Relaxed structures from a DFT study of As on N's site at the threading mixed (a+c) dislocation in GaN (P63mc)

They can include metastable forms and reference structures, such as a clean host or a free molecule. Learned potentials proposed many of the starting structures, and made any amorphous part.

The defect in the dipole's cell (AsGa336N335), relaxed in r2SCAN:
672
Lattice="19.2073 -19.3712 2.4399 18.9034 19.3712 -3.2153 0 0 10.3674" pbc="T T T"
N 21.718 9.214 -1.756
N 16.993 11.988 -1.796
N 23.353 11.992 -1.762
N 20.195 11.982 -1.705
Ga 13.704 10.127 -1.577
N 21.968 14.76 -1.578
Ga 28.041 7.449 -1.502
N 15.674 14.837 -1.539
N 18.817 14.769 -1.55
Ga 26.454 10.161 -1.359
N 20.678 17.54 -1.345
N 17.521 17.584 -1.281
Ga 24.914 7.423 -1.197
Ga 16.91 10.108 -1.241
Ga 23.308 10.156 -1.158
Ga 15.405 12.941 -1.199
Ga 24.952 12.914 -1.158
Ga 26.619 4.716 -1.133
Ga 18.552 7.346 -1.132
Ga 21.76 7.387 -1.078
Ga 20.127 10.129 -1.115
Ga 23.504 4.651 -0.952
Ga 18.612 12.897 -1.049
Ga 21.799 12.905 -1.041
Ga 20.331 4.613 -0.924
Ga 20.427 15.676 -0.851
Ga 28.595 2.087 -0.809
Ga 17.289 15.706 -0.814
Ga 22.285 1.87 -0.668
Ga 25.439 1.927 -0.734
Ga 19.129 1.826 -0.649
Ga 19.146 18.466 -0.603
Ga 30.336 -0.516 -0.489
Ga 35.391 1.022 -0.511
Ga 32.22 1.273 -0.538
Ga 27.293 -0.76 -0.431
N 7.085 4.635 -0.28
N 32.572 4.785 -0.347
Ga 29.235 -3.361 -0.087
Ga 12.851 0.539 -0.132
Ga 34.177 3.798 -0.063
N 10.359 4.569 -0.12
N 8.857 7.378 -0.095
Ga 9.892 0.841 0.039
N 10.519 10.17 0.018
Ga 3.595 0.925 0.101
Ga 6.75 0.913 0.063
N 12.121 7.308 0.197
Ga 16.775 -3.798 0.298
Ga 5.453 3.696 0.279
Ga 8.661 3.662 0.333
N 29.554 4.801 0.274
N 13.727 4.399 0.398
Ga 7.206 6.462 0.437
N 27.979 7.472 0.438
N 13.743 10.135 0.402
Ga 31.373 -6.4 0.642
Ga 11.932 3.57 0.553
Ga 10.427 6.406 0.62
N 15.337 7.269 0.589
N 26.407 10.184 0.585
N 12.199 -4.774 0.726
Ga 31.188 4.091 0.738
N 24.892 7.419 0.749
N 16.928 10.121 0.727
Ga 15.389 -6.586 0.826
N 26.594 4.69 0.809
N 18.568 7.331 0.831
Ga 12.08 9.188 0.83
N 20.123 10.137 0.842
N 23.283 10.168 0.792
N 24.903 12.948 0.79
N 15.409 12.971 0.769
N 10.643 -7.439 0.891
N 17.126 4.502 0.917
Ga 29.604 6.608 0.893
N 21.76 7.377 0.876
N 18.593 12.922 0.913
N 21.764 12.931 0.913
N 20.357 4.584 1.036
N 23.517 4.627 0.999
Ga 13.677 6.281 1.007
Ga 13.84 -9.269 1.077
N 28.649 2.008 1.144
Ga 28.019 9.274 1.07
Ga 13.757 11.982 1.063
N 17.191 15.738 1.141
N 20.363 15.712 1.104
Ga 13.839 -4.059 1.181
N 25.478 1.885 1.224
Ga 15.293 9.15 1.198
N 7.557 -7.39 1.252
Ga 12.274 -6.584 1.337
N 9.233 -4.669 1.279
N 33.623 -1.543 1.255
N 16.001 1.64 1.335
N 19.155 1.783 1.31
N 22.316 1.839 1.289
Ga 26.502 6.532 1.315
N 19.081 18.504 1.349
N 30.332 -0.532 1.436
N 35.409 1.071 1.446
N 32.259 1.338 1.402
Ga 28.195 3.835 1.404
Ga 16.957 6.393 1.404
Ga 18.519 9.195 1.43
Ga 24.883 9.248 1.354
Ga 16.96 11.973 1.429
Ga 10.692 -9.241 1.508
N 6.182 -4.61 1.525
N 27.332 -0.825 1.514
Ga 20.191 6.45 1.55
Ga 23.371 6.481 1.519
Ga 21.723 9.224 1.476
Ga 20.177 11.974 1.523
Ga 23.353 11.99 1.473
Ga 33.412 -3.417 1.573
N 11.206 -1.988 1.566
N 21.052 -0.96 1.614
N 24.204 -0.916 1.555
Ga 15.593 3.512 1.569
Ga 15.534 14.801 1.642
N 8.074 -1.851 1.703
N 14.756 -1.366 1.691
N 17.884 -1.053 1.696
Ga 18.803 3.653 1.728
Ga 21.99 3.7 1.748
Ga 25.13 3.739 1.662
Ga 18.762 14.743 1.683
Ga 21.938 14.746 1.655
Ga 9.169 -6.506 1.792
N 26.139 -3.668 1.83
N 29.319 -3.523 1.825
N 4.925 -1.832 1.804
N 12.83 0.568 1.797
Ga 10.835 -3.824 1.856
N 22.974 -3.708 1.866
Ga 35.248 -0.785 1.945
Ga 27.139 1.047 1.94
N 34.147 3.875 1.869
Ga 17.484 17.55 1.947
Ga 20.642 17.52 1.883
N 19.839 -3.747 1.978
Ga 32.137 -0.574 2.008
N 6.773 0.939 2.017
N 9.906 0.881 1.989
Ga 20.79 0.913 2.041
Ga 23.951 0.955 1.993
Ga 30.364 1.47 2.038
N 23.08 -14.724 2.141
N 21.602 -6.489 2.141
N 24.791 -6.468 2.082
Ga 17.658 0.833 2.081
N 3.617 0.945 2.055
N 19.916 -14.711 2.228
N 24.825 -11.975 2.233
N 23.257 -9.231 2.221
N 28.039 -6.43 2.176
N 16.751 -3.881 2.233
Ga 7.784 -3.709 2.156
Ga 29.012 -1.665 2.215
Ga 14.651 0.578 2.237
Ga 33.869 2.026 2.207
N 5.473 3.715 2.236
N 21.63 -11.979 2.269
N 20.083 -9.248 2.343
N 26.474 -9.213 2.255
N 18.458 -6.539 2.35
Ga 4.666 -3.69 2.299
Ga 22.683 -1.837 2.315
Ga 25.841 -1.788 2.263
N 8.691 3.694 2.295
N 16.793 -14.65 2.43
N 18.474 -11.966 2.446
Ga 19.531 -1.882 2.401
Ga 12.879 -1.402 2.402
Ga 9.717 -1.003 2.396
N 7.216 6.466 2.396
Ga 27.827 -4.511 2.547
Ga 16.38 -2.035 2.514
Ga 3.387 -0.918 2.549
Ga 6.545 -0.929 2.481
N 11.968 3.595 2.511
Ga 19.646 -18.434 2.61
N 16.929 -9.256 2.618
N 31.391 -6.375 2.625
Ga 21.451 -4.625 2.634
Ga 24.599 -4.59 2.561
N 31.064 3.765 2.55
N 10.461 6.417 2.587
Ga 11.569 1.7 2.714
Ga 8.397 1.816 2.737
Ga 5.231 1.851 2.742
Ga 21.491 -15.675 2.762
N 15.334 -11.934 2.77
Ga 23.217 -7.376 2.786
Ga 26.42 -7.337 2.801
N 15.33 -6.558 2.765
Ga 18.365 -4.685 2.831
Ga 2.075 1.856 2.792
N 29.542 6.542 2.83
N 12.111 9.174 2.805
Ga 18.357 -15.654 2.894
Ga 23.223 -12.906 2.853
Ga 21.688 -10.152 2.92
Ga 24.863 -10.13 2.871
Ga 20.073 -7.411 2.923
Ga 7.1 4.603 2.943
Ga 32.671 4.689 2.902
Ga 20.066 -12.91 2.959
Ga 28.072 -10.13 2.977
N 13.782 -9.239 3.017
Ga 29.656 -7.307 3.015
N 13.718 -3.773 2.998
N 13.739 6.289 2.986
N 27.968 9.243 3.01
N 13.727 12.03 3.021
Ga 18.546 -10.159 3.118
Ga 10.363 4.525 3.094
Ga 8.83 7.344 3.125
Ga 16.94 -12.877 3.204
N 12.202 -11.894 3.213
Ga 16.957 -7.439 3.225
N 15.317 9.162 3.17
Ga 10.43 10.099 3.249
N 12.21 -6.526 3.277
Ga 15.306 -4.72 3.318
N 28.099 3.737 3.344
N 26.447 6.486 3.259
N 24.853 9.231 3.3
N 10.635 -9.206 3.448
N 16.982 6.378 3.369
Ga 12.078 7.282 3.408
N 18.526 9.201 3.391
N 21.713 9.217 3.429
N 16.956 12.011 3.396
N 23.347 11.994 3.423
Ga 15.409 -10.141 3.455
Ga 31.559 -4.625 3.462
N 33.186 -3.556 3.491
N 15.537 3.52 3.509
Ga 29.694 4.748 3.52
N 20.179 6.43 3.507
N 23.336 6.45 3.469
N 20.18 11.988 3.481
Ga 13.83 -12.797 3.616
N 25.065 3.686 3.608
Ga 13.757 4.413 3.632
Ga 13.679 10.139 3.623
N 18.775 14.774 3.639
N 21.953 14.762 3.607
N 15.517 14.903 3.625
Ga 13.834 -7.445 3.672
N 9.106 -6.463 3.735
N 18.763 3.623 3.686
N 21.94 3.66 3.702
Ga 28.039 7.449 3.682
N 10.735 -3.737 3.791
Ga 15.298 7.283 3.802
Ga 26.452 10.161 3.825
N 20.668 17.541 3.837
Ga 12.263 -10.106 3.879
N 35.144 -0.814 3.888
N 32.119 -0.617 3.945
N 23.888 0.905 3.949
N 27.076 0.986 3.899
Ga 16.895 10.123 3.943
N 17.51 17.585 3.899
Ga 12.349 -4.727 3.973
N 17.609 0.791 4.03
N 20.735 0.865 3.994
N 30.299 1.319 3.975
Ga 24.913 7.422 3.987
Ga 23.305 10.157 4.026
Ga 24.948 12.914 4.026
Ga 15.353 12.99 3.973
Ga 10.709 -7.417 4.136
N 7.711 -3.657 4.101
Ga 17.08 4.555 4.13
Ga 26.619 4.713 4.051
Ga 18.547 7.352 4.051
Ga 21.758 7.388 4.106
Ga 20.121 10.133 4.069
Ga 18.593 12.903 4.14
Ga 21.79 12.906 4.143
N 4.602 -3.648 4.25
N 25.777 -1.841 4.22
N 28.933 -1.746 4.174
N 14.612 0.55 4.17
N 33.853 2.082 4.154
Ga 23.505 4.649 4.232
N 22.622 -1.888 4.269
N 12.821 -1.324 4.337
Ga 20.329 4.615 4.259
Ga 17.215 15.71 4.34
Ga 20.405 15.678 4.331
N 19.475 -1.937 4.355
N 6.481 -0.881 4.436
N 9.655 -0.948 4.354
Ga 25.442 1.918 4.449
Ga 28.598 2.075 4.378
Ga 7.582 -7.388 4.494
Ga 9.262 -4.693 4.525
N 24.521 -4.639 4.516
N 27.665 -4.602 4.507
N 16.373 -2.115 4.464
Ga 33.504 -1.748 4.48
N 3.326 -0.876 4.502
Ga 19.128 1.827 4.535
Ga 22.285 1.87 4.516
N 19.663 -18.41 4.565
N 21.379 -4.672 4.584
Ga 32.213 1.237 4.645
Ga 15.979 1.718 4.557
Ga 19.136 18.464 4.582
N 21.503 -15.657 4.715
N 23.176 -7.402 4.739
Ga 27.302 -0.8 4.74
Ga 30.313 -0.556 4.694
Ga 35.364 0.99 4.67
N 11.504 1.788 4.671
N 2.019 1.894 4.744
N 5.184 1.892 4.696
N 8.356 1.866 4.692
N 18.357 -15.623 4.842
N 23.224 -12.897 4.806
N 24.853 -10.14 4.827
N 26.386 -7.377 4.762
N 18.277 -4.746 4.774
Ga 6.172 -4.624 4.763
Ga 11.153 -2.073 4.801
Ga 21.026 -0.921 4.842
Ga 24.175 -0.882 4.784
N 32.576 4.786 4.836
N 20.052 -12.897 4.907
N 21.664 -10.157 4.87
N 28.061 -10.173 4.941
N 20.016 -7.436 4.869
Ga 8.042 -1.883 4.931
Ga 14.726 -1.283 4.929
Ga 17.863 -0.992 4.919
N 7.084 4.634 4.905
N 29.591 -7.455 4.964
Ga 4.894 -1.852 5.033
N 16.906 -12.858 5.145
N 18.504 -10.164 5.062
N 30.704 -4.73 5.083
Ga 22.935 -3.676 5.097
Ga 26.069 -3.64 5.057
Ga 29.146 -3.538 5.053
Ga 12.85 0.54 5.052
Ga 34.173 3.785 5.117
N 10.36 4.572 5.065
N 8.853 7.377 5.092
N 16.882 -7.474 5.168
Ga 19.82 -3.708 5.213
Ga 9.891 0.842 5.223
Ga 6.748 0.914 5.247
N 10.495 10.176 5.222
Ga 18.138 -17.475 5.333
Ga 24.757 -6.442 5.307
N 15.181 -4.814 5.255
Ga 3.59 0.924 5.285
Ga 23.113 -14.751 5.372
N 15.349 -10.161 5.396
Ga 21.594 -6.464 5.373
Ga 27.965 -6.407 5.381
N 12.121 7.319 5.381
Ga 19.967 -14.743 5.465
Ga 21.657 -11.989 5.504
Ga 24.83 -11.986 5.46
Ga 23.257 -9.222 5.452
Ga 26.447 -9.213 5.476
Ga 16.77 -3.798 5.482
Ga 5.452 3.695 5.464
Ga 8.661 3.664 5.517
N 29.552 4.804 5.457
N 13.759 -12.841 5.555
Ga 20.107 -9.239 5.581
N 13.756 -7.482 5.611
Ga 18.476 -6.51 5.591
N 13.726 4.405 5.582
Ga 7.204 6.462 5.624
N 27.978 7.473 5.622
N 13.719 10.201 5.591
Ga 16.864 -14.698 5.672
Ga 18.524 -11.983 5.686
Ga 31.147 -6.584 5.742
Ga 11.932 3.574 5.737
N 12.198 -10.137 5.818
Ga 10.428 6.411 5.804
N 15.329 7.289 5.773
N 26.407 10.184 5.769
Ga 16.975 -9.266 5.86
N 12.196 -4.774 5.91
Ga 31.189 4.1 5.916
N 24.891 7.419 5.932
N 16.921 10.133 5.907
N 15.389 13.017 5.945
Ga 15.397 -11.97 6.012
Ga 15.387 -6.586 6.01
N 26.593 4.692 5.992
N 18.565 7.336 6.014
Ga 12.076 9.208 6.011
N 20.119 10.138 6.025
N 23.282 10.168 5.976
N 24.902 12.947 5.974
N 10.64 -7.439 6.075
N 17.122 4.508 6.1
Ga 29.604 6.61 6.077
N 21.759 7.378 6.059
N 18.586 12.926 6.099
N 21.762 12.931 6.097
N 20.355 4.586 6.219
N 23.515 4.628 6.182
Ga 13.675 6.289 6.192
Ga 13.664 12.113 6.213
Ga 13.838 -9.269 6.261
N 28.652 2.011 6.329
Ga 28.018 9.274 6.253
N 20.376 15.716 6.284
N 17.223 15.756 6.301
N 7.554 -7.389 6.436
Ga 13.837 -4.059 6.365
N 33.573 -1.652 6.447
N 25.474 1.888 6.406
Ga 15.275 9.182 6.377
Ga 12.269 -11.932 6.456
Ga 12.272 -6.584 6.521
N 9.23 -4.669 6.464
N 16.001 1.642 6.518
N 19.154 1.785 6.493
N 22.314 1.84 6.472
Ga 26.501 6.533 6.499
Ga 24.882 9.248 6.538
N 19.098 18.51 6.534
N 30.323 -0.535 6.618
N 35.394 1.057 6.622
N 32.261 1.327 6.582
Ga 28.195 3.839 6.585
Ga 16.952 6.402 6.586
Ga 18.513 9.201 6.612
Ga 16.938 11.981 6.602
Ga 10.69 -9.241 6.691
N 6.176 -4.609 6.709
N 11.205 -1.987 6.75
N 24.198 -0.914 6.738
N 27.316 -0.817 6.685
Ga 20.188 6.452 6.733
Ga 23.369 6.482 6.702
Ga 21.721 9.225 6.659
Ga 20.172 11.975 6.706
Ga 23.352 11.989 6.656
N 21.049 -0.959 6.798
Ga 15.592 3.515 6.752
Ga 25.128 3.742 6.844
Ga 21.944 14.746 6.837
N 8.072 -1.851 6.887
N 14.755 -1.365 6.875
N 17.883 -1.053 6.88
Ga 18.802 3.655 6.911
Ga 21.989 3.702 6.931
Ga 15.63 14.802 6.876
Ga 18.779 14.751 6.857
Ga 9.167 -6.506 6.976
Ga 30.996 -4.279 7.037
Ga 10.833 -3.823 7.04
N 26.12 -3.663 7.02
N 29.203 -3.48 7.008
Ga 33.209 -3.471 7.029
N 4.921 -1.831 6.987
N 12.83 0.569 6.981
N 22.965 -3.706 7.051
Ga 35.215 -0.811 7.093
Ga 27.132 1.056 7.117
N 34.147 3.87 7.051
Ga 20.652 17.521 7.067
Ga 17.502 17.562 7.126
N 19.835 -3.747 7.163
Ga 32.131 -0.583 7.183
N 3.615 0.946 7.239
N 6.771 0.94 7.201
N 9.904 0.883 7.173
Ga 20.788 0.915 7.225
Ga 23.948 0.957 7.177
Ga 30.373 1.485 7.223
N 18.072 -17.448 7.283
N 23.077 -14.726 7.325
N 21.597 -6.49 7.325
N 24.779 -6.466 7.267
Ga 7.78 -3.708 7.34
Ga 17.657 0.834 7.264
N 19.911 -14.716 7.413
N 24.823 -11.977 7.417
N 23.253 -9.232 7.406
N 26.468 -9.214 7.439
N 28.009 -6.411 7.352
N 16.749 -3.881 7.418
Ga 25.831 -1.782 7.449
Ga 28.974 -1.611 7.399
Ga 14.651 0.579 7.42
Ga 33.868 2.02 7.391
N 5.476 3.72 7.421
N 21.628 -11.982 7.454
N 20.081 -9.25 7.527
N 18.456 -6.539 7.534
Ga 4.657 -3.69 7.482
Ga 22.679 -1.836 7.5
N 8.692 3.698 7.479
N 16.789 -14.657 7.614
N 18.472 -11.969 7.63
Ga 19.53 -1.881 7.585
Ga 12.878 -1.401 7.586
Ga 9.716 -1.002 7.579
N 7.228 6.483 7.583
N 31.238 -6.322 7.676
Ga 24.587 -4.59 7.746
Ga 16.379 -2.034 7.698
Ga 3.382 -0.918 7.732
Ga 6.542 -0.928 7.664
N 11.967 3.597 7.696
N 31.066 3.765 7.726
Ga 19.637 -18.44 7.795
N 16.929 -9.256 7.802
Ga 21.446 -4.625 7.819
Ga 27.772 -4.515 7.768
N 10.464 6.425 7.77
Ga 21.487 -15.678 7.947
N 15.329 -6.559 7.949
Ga 11.568 1.701 7.897
Ga 8.396 1.819 7.92
Ga 5.231 1.854 7.925
Ga 23.221 -12.907 8.037
N 15.335 -11.935 7.953
Ga 23.212 -7.377 7.97
Ga 26.412 -7.337 7.981
Ga 18.363 -4.685 8.015
Ga 2.072 1.856 7.975
N 29.544 6.542 8.014
N 12.129 9.183 7.984
Ga 18.35 -15.664 8.078
Ga 20.063 -12.913 8.143
Ga 21.686 -10.154 8.104
Ga 24.86 -10.131 8.055
Ga 20.07 -7.412 8.107
Ga 7.105 4.613 8.127
Ga 32.673 4.686 8.085
Ga 28.064 -10.129 8.171
N 13.782 -9.24 8.201
Ga 29.654 -7.274 8.212
N 13.717 -3.774 8.183
N 13.74 6.291 8.17
N 27.97 9.243 8.194
N 13.805 12.001 8.214
Ga 18.544 -10.162 8.302
Ga 10.363 4.53 8.277
Ga 8.846 7.372 8.309
N 15.336 9.148 8.348
Ga 16.938 -12.882 8.388
N 12.203 -11.894 8.397
Ga 16.956 -7.44 8.409
N 26.448 6.489 8.442
Ga 10.487 10.174 8.422
N 12.21 -6.527 8.46
Ga 15.305 -4.721 8.502
N 28.1 3.746 8.524
N 24.855 9.231 8.484
Ga 15.409 -10.141 8.639
N 10.635 -9.207 8.632
N 16.987 6.373 8.551
Ga 12.081 7.29 8.59
N 18.538 9.192 8.574
N 15.537 3.519 8.693
Ga 29.698 4.748 8.704
N 20.183 6.427 8.69
N 23.338 6.451 8.652
Ga 13.832 -12.797 8.8
N 25.064 3.691 8.791
Ga 13.756 4.413 8.814
Ga 13.834 -7.445 8.855
N 9.106 -6.463 8.919
N 18.765 3.621 8.87
N 21.941 3.659 8.885
N 10.736 -3.738 8.974
N 35.203 -0.755 9.043
Ga 15.304 7.277 8.982
Ga 12.263 -10.106 9.062
N 33.31 -3.443 9.051
N 32.141 -0.566 9.117
N 23.889 0.906 9.133
N 27.069 1.007 9.076
Ga 12.349 -4.728 9.156
N 17.61 0.791 9.214
N 20.737 0.864 9.178
N 30.306 1.354 9.161
Ga 10.709 -7.418 9.32
N 7.713 -3.657 9.284
N 28.921 -1.648 9.347
N 33.867 2.099 9.342
Ga 17.082 4.552 9.313
N 4.607 -3.648 9.432
N 25.791 -1.831 9.406
N 14.613 0.549 9.353
N 19.478 -1.938 9.539
N 22.629 -1.888 9.454
N 12.822 -1.325 9.52
N 9.656 -0.949 9.538
N 16.375 -2.115 9.648
N 6.484 -0.881 9.619
N 19.659 -18.412 9.749
Ga 7.582 -7.389 9.677
Ga 9.263 -4.693 9.708
N 24.567 -4.629 9.702
N 27.807 -4.546 9.725
Ga 33.59 -1.596 9.688
N 3.332 -0.875 9.685
Ga 15.979 1.717 9.741
N 21.397 -4.669 9.769
N 21.503 -15.656 9.899
N 23.195 -7.394 9.925
N 26.435 -7.345 9.948
Ga 6.175 -4.625 9.946
N 11.505 1.787 9.855
N 2.026 1.897 9.927
N 5.187 1.893 9.879
N 8.357 1.866 9.875
N 18.355 -15.629 10.025
N 23.23 -12.891 9.99
N 24.869 -10.126 10.013
N 18.285 -4.745 9.958
Ga 11.154 -2.074 9.985
Ga 21.03 -0.922 10.026
Ga 24.18 -0.881 9.969
N 20.054 -12.897 10.091
N 21.671 -10.153 10.054
N 28.099 -10.124 10.135
N 20.024 -7.434 10.053
Ga 8.043 -1.883 10.114
Ga 14.728 -1.283 10.113
Ga 17.865 -0.992 10.103
N 18.507 -10.163 10.246
N 29.739 -7.297 10.202
As 31.758 -4.007 10.212
Ga 26.12 -3.624 10.248
Ga 4.898 -1.852 10.216
N 16.907 -12.86 10.328
Ga 22.958 -3.676 10.281
N 16.886 -7.473 10.351
N 15.185 -4.814 10.439
Ga 19.829 -3.709 10.397
Ga 18.129 -17.484 10.511
Ga 24.782 -6.435 10.492
Ga 19.966 -14.745 10.647
Ga 23.115 -14.747 10.555
Ga 24.836 -11.977 10.644
N 15.351 -10.162 10.58
Ga 23.266 -9.216 10.636
Ga 21.604 -6.463 10.557
Ga 28.026 -6.374 10.584
N 13.761 -12.843 10.739
Ga 21.66 -11.987 10.687
Ga 26.466 -9.191 10.662
Ga 20.111 -9.238 10.764
N 13.759 -7.482 10.795
Ga 18.481 -6.51 10.775
Ga 16.863 -14.701 10.854
Ga 18.525 -11.983 10.869
N 12.2 -10.137 11.001
Ga 16.977 -9.266 11.043
Ga 15.399 -11.971 11.196
Ga 12.271 -11.931 11.64
N 18.09 -17.431 12.463
